Relaxed structures from a DFT study of 1,3-cyclohexadiene adsorbed on hydroxylated α-Al2O3(0001), with 15.3 bridging OH per nm²

They can include metastable forms and reference structures, such as a clean host or a free molecule. Learned potentials proposed many of the starting structures, and made any amorphous part.

The free adsorbate (C6H8), relaxed in r2SCAN+rVV10:
14
C6H8
C 1.425 -0.609 -0.132
C 0.334 -1.337 -0.405
C -1.028 -0.802 -0.069
C -1.072 0.721 -0.186
C 0.125 1.354 0.461
C 1.302 0.714 0.463
H 2.415 -1.006 -0.324
H 0.423 -2.34 -0.806
H -1.271 -1.098 0.963
H -1.794 -1.252 -0.703
H -1.084 1.008 -1.249
H -1.999 1.107 0.243
H 0.039 2.358 0.862
H 2.184 1.183 0.883

A slab (Al49C6H29O84), relaxed in r2SCAN+rVV10 with the first 35 atoms held:
168
Lattice="12.5758 0 0 -6.2879 10.891 0 0 0 28" pbc="T T F"
Al 0.001 0 5
Al 8.085 1.556 5
Al 3.594 3.112 5
Al -0.897 4.668 5
Al 7.187 6.224 5
Al 2.696 7.78 5
Al -1.796 9.335 5
O 11.002 0.59 5.137
O 1.299 1.069 5.137
O 3.871 1.453 5.137
O 6.511 2.146 5.137
O 9.383 2.625 5.137
O -0.621 3.009 5.137
O 2.019 3.702 5.137
O 4.892 4.181 5.137
O 7.464 4.565 5.137
O -2.472 5.258 5.137
O 0.401 5.737 5.137
O 2.972 6.121 5.137
O 5.612 6.814 5.137
O -4.091 7.293 5.137
O -1.519 7.677 5.137
O 1.121 8.369 5.137
O 3.994 8.848 5.137
O 6.565 9.233 5.137
O -3.37 9.925 5.137
O -0.498 10.404 5.137
O 2.074 10.789 5.137
Al 5.391 1.038 6.002
Al 0.899 2.594 6.002
Al 8.984 4.149 6.002
Al 4.492 5.705 6.002
Al 0.001 7.261 6.002
Al -4.49 8.817 6.002
Al 3.594 10.373 6.002
Al 2.694 0.521 6.28
Al 10.781 2.074 6.281
Al 6.289 3.63 6.28
Al 1.797 5.187 6.281
Al -2.694 6.742 6.28
Al 5.39 8.299 6.281
Al 0.9 9.854 6.28
O 4.274 0.068 7.277
O 6.79 0.559 7.275
O 9.6 0.931 7.279
O -0.217 1.623 7.28
O 2.297 2.117 7.277
O 5.108 2.49 7.278
O 7.87 3.175 7.282
O 10.382 3.672 7.278
O 0.614 4.048 7.278
O 3.378 4.733 7.28
O 5.891 5.226 7.277
O 8.699 5.601 7.28
O -1.116 6.291 7.282
O 1.398 6.783 7.279
O 4.209 7.156 7.279
O 6.97 7.843 7.28
O -3.094 8.338 7.279
O -0.286 8.711 7.279
O 2.479 9.399 7.281
O 4.995 9.893 7.28
O -4.777 10.267 7.279
Al 7.186 6.222 8.146
Al -1.798 9.339 8.144
Al 0.001 0.003 8.159
Al 8.089 1.55 8.152
Al 3.595 3.111 8.154
Al -0.897 4.667 8.152
Al 2.696 7.777 8.151
Al 5.389 1.041 8.608
Al 0.896 2.598 8.614
Al 8.983 4.143 8.611
Al 4.487 5.703 8.61
Al -0.006 7.265 8.611
Al -4.494 8.821 8.608
Al 3.598 10.371 8.614
O -0.68 10.298 9.45
O 8.364 0.116 9.463
O 11.195 0.467 9.471
O 1.111 0.965 9.46
O 3.872 1.687 9.456
O 6.7 2.027 9.466
O 9.204 2.515 9.468
O -0.621 3.24 9.463
O 2.204 3.599 9.465
O 4.709 4.076 9.468
O 7.46 4.779 9.463
O -2.293 5.147 9.467
O 0.208 5.64 9.469
O 2.971 6.346 9.463
O 5.794 6.694 9.468
O 8.29 7.188 9.47
O -1.533 7.904 9.468
O 1.303 8.255 9.471
O 3.811 8.742 9.47
O 6.571 9.442 9.472
O -3.191 9.823 9.467
Al 2.697 0.551 10.392
Al 10.796 2.067 10.386
Al 6.29 3.608 10.387
Al 1.795 5.189 10.384
Al -2.707 6.745 10.378
Al 5.396 8.292 10.39
Al 0.899 9.849 10.39
Al 0.011 0.004 10.74
Al 8.075 1.564 10.725
Al 3.576 3.142 10.731
Al -0.928 4.7 10.726
Al 7.148 6.202 10.713
Al 2.678 7.803 10.723
Al -1.807 9.374 10.701
O 4.087 0.004 11.599
O 6.935 0.44 11.596
H 4.837 0.622 11.627
O 9.617 1.09 11.567
O -0.415 1.54 11.614
O 2.426 2.034 11.575
H 0.352 2.137 11.649
O 5.115 2.644 11.566
O 7.669 3.085 11.63
O -2.041 3.557 11.616
H 8.428 3.692 11.649
O 0.612 4.236 11.574
O 3.174 4.665 11.63
O 6.034 5.08 11.611
H 3.926 5.281 11.646
O 8.704 5.777 11.561
O -1.347 6.237 11.619
O 1.562 6.67 11.621
H -0.607 6.868 11.636
O 4.219 7.322 11.572
O -3.003 8.286 11.612
O -0.29 8.88 11.566
O 2.274 9.32 11.63
O 5.176 9.762 11.623
O -4.735 10.557 11.636
O 6.751 7.707 11.651
H 7.588 8.186 11.664
H 3.015 9.948 11.652
H -4.304 9.725 11.852
H 7.263 0.143 12.448
H 2.651 1.67 12.433
H -1.626 3.259 12.43
H 6.43 4.801 12.439
H 2.003 6.352 12.414
H 9.789 1.339 12.474
H 5.274 2.9 12.474
H 0.781 4.499 12.478
H 8.894 5.995 12.473
H 4.379 7.605 12.472
H -2.622 8.051 12.468
H -0.17 9.194 12.468
H 5.579 9.505 12.455
H 0.202 7.179 13.643
H 5.04 0.18 14.241
C -0.904 10.087 14.538
C -0.045 7.379 14.694
C -1.89 9.021 14.672
H -2.942 9.286 14.665
H 1.119 10.658 14.734
H -2.232 6.941 14.832
C -1.5 7.74 14.766
C 0.393 9.852 14.783
H 1.887 8.323 14.914
H 0.147 6.449 15.235
C 0.856 8.495 15.231
H 0.865 8.481 16.331

A slab (Al49C6H29O84), relaxed in r2SCAN+rVV10 with the first 35 atoms held:
168
Lattice="12.5758 0 0 -6.2879 10.891 0 0 0 28" pbc="T T F"
Al 0.001 0 5
Al 8.085 1.556 5
Al 3.594 3.112 5
Al -0.897 4.668 5
Al 7.187 6.224 5
Al 2.696 7.78 5
Al -1.796 9.335 5
O 11.002 0.59 5.137
O 1.299 1.069 5.137
O 3.871 1.453 5.137
O 6.511 2.146 5.137
O 9.383 2.625 5.137
O -0.621 3.009 5.137
O 2.019 3.702 5.137
O 4.892 4.181 5.137
O 7.464 4.565 5.137
O -2.472 5.258 5.137
O 0.401 5.737 5.137
O 2.972 6.121 5.137
O 5.612 6.814 5.137
O -4.091 7.293 5.137
O -1.519 7.677 5.137
O 1.121 8.369 5.137
O 3.994 8.848 5.137
O 6.565 9.233 5.137
O -3.37 9.925 5.137
O -0.498 10.404 5.137
O 2.074 10.789 5.137
Al 5.391 1.038 6.002
Al 0.899 2.594 6.002
Al 8.984 4.149 6.002
Al 4.492 5.705 6.002
Al 0.001 7.261 6.002
Al -4.49 8.817 6.002
Al 3.594 10.373 6.002
Al 2.695 0.519 6.281
Al 10.78 2.075 6.281
Al 6.289 3.631 6.281
Al 1.797 5.187 6.281
Al -2.694 6.742 6.281
Al 5.39 8.298 6.281
Al 0.899 9.854 6.281
O 4.275 0.066 7.28
O 6.789 0.559 7.278
O 9.598 0.933 7.279
O -0.216 1.621 7.281
O 2.297 2.115 7.278
O 5.107 2.489 7.279
O 7.868 3.177 7.281
O 10.382 3.671 7.278
O 0.615 4.044 7.278
O 3.377 4.733 7.279
O 5.891 5.227 7.278
O 8.699 5.601 7.279
O -1.115 6.289 7.28
O 1.398 6.783 7.277
O 4.209 7.157 7.278
O 6.97 7.845 7.281
O -3.092 8.338 7.279
O -0.284 8.713 7.279
O 2.479 9.4 7.281
O 4.992 9.894 7.279
O -4.775 10.268 7.279
Al -1.795 9.335 8.149
Al 8.087 1.555 8.151
Al 3.594 3.111 8.15
Al -0.896 4.667 8.152
Al 7.187 6.222 8.151
Al 2.697 7.777 8.151
Al -6.287 10.89 8.152
Al 5.388 1.04 8.61
Al 0.896 2.595 8.612
Al 8.982 4.151 8.611
Al 4.488 5.706 8.612
Al -0.002 7.261 8.611
Al -4.495 8.818 8.612
Al 3.591 10.373 8.612
O 8.361 0.121 9.465
O 11.185 0.478 9.47
O 1.112 0.965 9.467
O 3.869 1.676 9.463
O 6.695 2.033 9.469
O 9.197 2.521 9.466
O -0.625 3.231 9.461
O 2.204 3.588 9.467
O 4.708 4.075 9.464
O 7.463 4.789 9.464
O -2.289 5.146 9.47
O 0.212 5.631 9.462
O 2.968 6.343 9.458
O 5.796 6.701 9.47
O 8.299 7.189 9.467
O -1.519 7.901 9.466
O 1.301 8.26 9.469
O 3.806 8.743 9.467
O 6.563 9.456 9.465
O -3.187 9.814 9.467
O -0.684 10.302 9.465
Al 2.695 0.519 10.385
Al 10.781 2.074 10.386
Al 6.29 3.63 10.384
Al 1.795 5.182 10.393
Al -2.693 6.74 10.387
Al 5.389 8.297 10.391
Al 0.9 9.853 10.386
Al 12.553 0.021 10.724
Al 8.064 1.577 10.721
Al 3.573 3.133 10.721
Al -0.916 4.686 10.723
Al 7.164 6.245 10.723
Al 2.67 7.795 10.721
Al -1.821 9.356 10.717
O 6.945 0.443 11.618
H 4.82 0.606 11.644
O 9.604 1.101 11.57
O -0.422 1.544 11.63
O 2.453 1.998 11.615
O 5.116 2.652 11.566
O 7.664 3.098 11.629
O -2.043 3.555 11.613
H 8.418 3.712 11.65
O 0.62 4.211 11.565
O 3.177 4.652 11.622
O 6.044 5.109 11.614
H 3.923 5.275 11.646
O 8.706 5.768 11.571
O -1.319 6.21 11.63
O 1.545 6.662 11.595
H -0.559 6.817 11.641
O 4.213 7.321 11.563
O 6.764 7.766 11.631
O -2.941 8.223 11.612
O -0.284 8.893 11.584
O 2.272 9.318 11.631
O 5.141 9.779 11.613
H 3.03 9.927 11.649
O -4.768 10.436 11.569
O -2.218 10.878 11.628
H 0.327 2.165 11.651
H 7.517 8.381 11.65
H 7.372 0.153 12.428
H 2.865 1.697 12.428
H -1.631 3.269 12.432
H 6.455 4.816 12.431
H 1.924 6.399 12.44
H -2.531 7.936 12.431
H 5.539 9.485 12.436
H 9.77 1.373 12.471
H 5.286 2.916 12.47
H 0.773 4.482 12.476
H 8.868 6.041 12.473
H 4.354 7.556 12.48
H -0.164 9.257 12.461
H -4.604 10.701 12.473
H 0.332 7.481 13.651
H 2.267 3.843 14.318
C 1.804 4.78 14.603
H 3.722 5.845 14.672
C 2.644 5.969 14.7
C 0.603 7.354 14.709
H -0.125 3.957 14.823
C 2.093 7.189 14.771
H 2.714 8.08 14.785
C 0.49 4.851 14.858
H -1.188 6.177 14.983
H 0.291 8.268 15.221
C -0.139 6.146 15.285
H -0.13 6.187 16.385

A slab (Al49C6H29O84), relaxed in r2SCAN+rVV10 with the first 35 atoms held:
168
Lattice="12.5758 0 0 -6.2879 10.891 0 0 0 28" pbc="T T F"
Al 0.001 0 5
Al 8.085 1.556 5
Al 3.594 3.112 5
Al -0.897 4.668 5
Al 7.187 6.224 5
Al 2.696 7.78 5
Al -1.796 9.335 5
O 11.002 0.59 5.137
O 1.299 1.069 5.137
O 3.871 1.453 5.137
O 6.511 2.146 5.137
O 9.383 2.625 5.137
O -0.621 3.009 5.137
O 2.019 3.702 5.137
O 4.892 4.181 5.137
O 7.464 4.565 5.137
O -2.472 5.258 5.137
O 0.401 5.737 5.137
O 2.972 6.121 5.137
O 5.612 6.814 5.137
O -4.091 7.293 5.137
O -1.519 7.677 5.137
O 1.121 8.369 5.137
O 3.994 8.848 5.137
O 6.565 9.233 5.137
O -3.37 9.925 5.137
O -0.498 10.404 5.137
O 2.074 10.789 5.137
Al 5.391 1.038 6.002
Al 0.899 2.594 6.002
Al 8.984 4.149 6.002
Al 4.492 5.705 6.002
Al 0.001 7.261 6.002
Al -4.49 8.817 6.002
Al 3.594 10.373 6.002
Al 2.696 0.519 6.282
Al 10.78 2.075 6.281
Al 6.289 3.631 6.281
Al 1.797 5.187 6.281
Al -2.694 6.742 6.281
Al 5.391 8.298 6.281
Al 0.898 9.854 6.281
O 4.275 0.065 7.281
O 6.789 0.558 7.278
O 9.598 0.932 7.279
O -0.216 1.621 7.281
O 2.298 2.115 7.279
O 5.106 2.488 7.278
O 7.869 3.176 7.279
O 10.382 3.67 7.278
O 0.615 4.045 7.279
O 3.376 4.734 7.28
O 5.889 5.228 7.277
O 8.7 5.6 7.278
O -1.114 6.289 7.281
O 1.399 6.782 7.279
O 4.208 7.157 7.279
O 6.969 7.844 7.281
O -3.093 8.338 7.279
O -0.284 8.712 7.28
O 2.479 9.4 7.28
O 4.993 9.894 7.278
O -4.774 10.268 7.279
Al 8.085 1.554 8.15
Al 2.696 7.779 8.148
Al 3.595 3.111 8.152
Al -0.897 4.666 8.151
Al 7.188 6.221 8.15
Al -1.796 9.333 8.152
Al -6.286 10.889 8.151
Al 5.386 1.037 8.611
Al 0.897 2.594 8.612
Al 8.98 4.15 8.611
Al 4.489 5.705 8.611
Al -0.004 7.261 8.612
Al -4.494 8.816 8.613
Al 3.591 10.374 8.611
O 8.36 0.12 9.463
O 11.186 0.477 9.469
O 1.113 0.965 9.466
O 3.869 1.675 9.464
O 6.694 2.031 9.467
O 9.199 2.519 9.464
O -0.622 3.232 9.464
O 2.203 3.59 9.471
O 4.702 4.075 9.461
O 7.458 4.786 9.455
O -2.288 5.144 9.468
O 0.215 5.632 9.467
O 2.972 6.345 9.467
O 5.791 6.702 9.472
O 8.297 7.186 9.466
O -1.522 7.899 9.466
O 1.304 8.258 9.466
O 3.807 8.746 9.466
O 6.564 9.455 9.465
O -3.187 9.812 9.47
O -0.685 10.299 9.467
Al 2.697 0.518 10.387
Al 10.781 2.074 10.385
Al 6.287 3.626 10.386
Al 1.799 5.184 10.388
Al -2.695 6.739 10.392
Al 5.391 8.296 10.387
Al 0.897 9.854 10.385
Al 12.555 0.021 10.721
Al 8.064 1.576 10.72
Al 3.575 3.131 10.724
Al -0.92 4.688 10.723
Al 7.163 6.236 10.72
Al 2.669 7.799 10.714
Al -1.82 9.354 10.725
O 6.941 0.443 11.613
O 9.606 1.095 11.566
O -0.422 1.542 11.629
O 2.449 1.998 11.613
H 0.332 2.156 11.649
O 5.112 2.66 11.574
O 7.667 3.097 11.618
O -2.041 3.553 11.614
H 8.413 3.72 11.642
O 0.622 4.211 11.569
O 3.171 4.654 11.634
O 6.038 5.105 11.596
O 8.707 5.761 11.555
O -1.32 6.208 11.631
O 1.548 6.667 11.61
O 4.202 7.341 11.592
O 6.766 7.76 11.628
O -2.946 8.222 11.611
H 7.525 8.368 11.646
O -0.277 8.878 11.568
O 2.272 9.321 11.628
O 5.151 9.776 11.621
H 3.021 9.942 11.644
O -4.768 10.435 11.569
O -2.218 10.877 11.63
H 4.82 0.605 11.655
H 3.931 5.261 11.661
H -0.567 6.823 11.651
H 7.349 0.146 12.43
H 2.861 1.709 12.431
H -1.63 3.26 12.431
H 6.406 4.813 12.436
H 1.958 6.38 12.43
H -2.558 7.925 12.438
H 5.583 9.485 12.428
H 9.776 1.359 12.47
H 5.265 2.978 12.468
H 0.788 4.477 12.473
H 8.841 5.952 12.483
H 4.293 7.736 12.461
H -0.11 9.138 12.473
H -4.601 10.706 12.471
H 5.601 6.534 13.613
H 6.706 2.505 14.337
C 6.427 3.522 14.589
H 4.36 3.109 14.705
H 8.515 4.181 14.74
C 7.484 4.519 14.725
C 5.772 6.301 14.673
C 5.143 3.859 14.769
H 3.765 5.497 14.77
C 7.19 5.825 14.793
H 7.979 6.567 14.859
C 4.758 5.258 15.158
H 5.635 7.238 15.218
H 4.676 5.293 16.254

A slab (Al49C6H29O84), relaxed in r2SCAN+rVV10 with the first 35 atoms held:
168
Lattice="12.5758 0 0 -6.2879 10.891 0 0 0 28" pbc="T T F"
Al 0.001 0 5
Al 8.085 1.556 5
Al 3.594 3.112 5
Al -0.897 4.668 5
Al 7.187 6.224 5
Al 2.696 7.78 5
Al -1.796 9.335 5
O 11.002 0.59 5.137
O 1.299 1.069 5.137
O 3.871 1.453 5.137
O 6.511 2.146 5.137
O 9.383 2.625 5.137
O -0.621 3.009 5.137
O 2.019 3.702 5.137
O 4.892 4.181 5.137
O 7.464 4.565 5.137
O -2.472 5.258 5.137
O 0.401 5.737 5.137
O 2.972 6.121 5.137
O 5.612 6.814 5.137
O -4.091 7.293 5.137
O -1.519 7.677 5.137
O 1.121 8.369 5.137
O 3.994 8.848 5.137
O 6.565 9.233 5.137
O -3.37 9.925 5.137
O -0.498 10.404 5.137
O 2.074 10.789 5.137
Al 5.391 1.038 6.002
Al 0.899 2.594 6.002
Al 8.984 4.149 6.002
Al 4.492 5.705 6.002
Al 0.001 7.261 6.002
Al -4.49 8.817 6.002
Al 3.594 10.373 6.002
Al 2.696 0.519 6.281
Al 10.78 2.075 6.281
Al 6.289 3.631 6.281
Al 1.797 5.187 6.281
Al -2.694 6.742 6.281
Al 5.39 8.298 6.281
Al 0.899 9.854 6.281
O 4.275 0.066 7.281
O 6.789 0.559 7.278
O 9.598 0.933 7.279
O -0.216 1.621 7.28
O 2.297 2.115 7.278
O 5.107 2.489 7.279
O 7.868 3.177 7.281
O 10.381 3.671 7.278
O 0.615 4.044 7.278
O 3.377 4.733 7.28
O 5.891 5.227 7.278
O 8.699 5.601 7.279
O -1.115 6.289 7.28
O 1.399 6.783 7.278
O 4.208 7.157 7.279
O 6.97 7.845 7.281
O -3.092 8.338 7.279
O -0.284 8.713 7.279
O 2.479 9.4 7.281
O 4.992 9.894 7.279
O -4.775 10.268 7.28
Al -1.795 9.334 8.149
Al 8.087 1.554 8.151
Al 3.594 3.111 8.151
Al -0.897 4.667 8.151
Al 7.187 6.222 8.151
Al 2.696 7.777 8.152
Al -6.287 10.89 8.152
Al 5.388 1.039 8.611
Al 0.896 2.595 8.612
Al 8.981 4.15 8.611
Al 4.488 5.706 8.612
Al -0.002 7.26 8.611
Al -4.495 8.818 8.612
Al 3.591 10.372 8.612
O 8.361 0.121 9.465
O 11.185 0.477 9.47
O 1.112 0.965 9.467
O 3.87 1.676 9.464
O 6.695 2.033 9.469
O 9.196 2.521 9.466
O -0.626 3.23 9.46
O 2.204 3.587 9.467
O 4.708 4.075 9.464
O 7.463 4.789 9.464
O -2.29 5.145 9.469
O 0.212 5.631 9.462
O 2.968 6.343 9.46
O 5.796 6.701 9.47
O 8.299 7.189 9.467
O -1.519 7.901 9.466
O 1.302 8.26 9.468
O 3.806 8.743 9.468
O 6.563 9.456 9.466
O -3.187 9.813 9.468
O -0.684 10.301 9.466
Al 2.695 0.519 10.384
Al 10.781 2.074 10.386
Al 6.29 3.63 10.385
Al 1.795 5.182 10.394
Al -2.693 6.74 10.386
Al 5.389 8.297 10.39
Al 0.9 9.852 10.385
Al 12.553 0.021 10.724
Al 8.063 1.577 10.721
Al 3.573 3.133 10.721
Al -0.917 4.685 10.722
Al 7.164 6.245 10.723
Al 2.669 7.794 10.722
Al -1.82 9.356 10.718
O 6.944 0.442 11.616
H 4.822 0.603 11.645
O 9.604 1.1 11.569
O -0.422 1.544 11.63
O 2.454 1.998 11.617
H 0.327 2.165 11.649
O 5.115 2.653 11.567
O 7.663 3.098 11.629
O -2.043 3.555 11.614
H 8.418 3.711 11.65
O 0.621 4.209 11.561
O 3.176 4.652 11.623
O 6.044 5.109 11.615
H 3.92 5.276 11.648
O 8.706 5.768 11.571
O -1.318 6.21 11.628
O 1.542 6.664 11.594
H -0.557 6.816 11.631
O 4.213 7.32 11.565
O 6.764 7.765 11.631
O -2.941 8.222 11.612
O -0.282 8.89 11.581
O 2.272 9.318 11.632
O 5.141 9.779 11.613
H 3.029 9.928 11.649
O -4.768 10.435 11.569
O -2.218 10.877 11.629
H 7.517 8.38 11.651
H 7.365 0.153 12.429
H 2.873 1.692 12.425
H -1.63 3.269 12.432
H 6.456 4.816 12.431
H 1.908 6.407 12.448
H -2.529 7.934 12.431
H 5.54 9.486 12.436
H 9.77 1.373 12.471
H 5.286 2.919 12.47
H 0.776 4.461 12.476
H 8.867 6.043 12.473
H 4.359 7.561 12.479
H -0.149 9.23 12.465
H -4.604 10.702 12.473
H 0.208 7.359 13.682
H 2.293 3.798 14.292
C 1.798 4.713 14.594
C 2.591 5.932 14.699
H 3.672 5.85 14.664
C 0.496 7.235 14.736
H -0.096 3.811 14.817
C 1.993 7.129 14.786
H 2.578 8.042 14.804
C 0.483 4.729 14.859
H -1.245 5.987 15.017
C -0.191 5.993 15.306
H 0.153 8.131 15.26
H -0.173 6.022 16.406
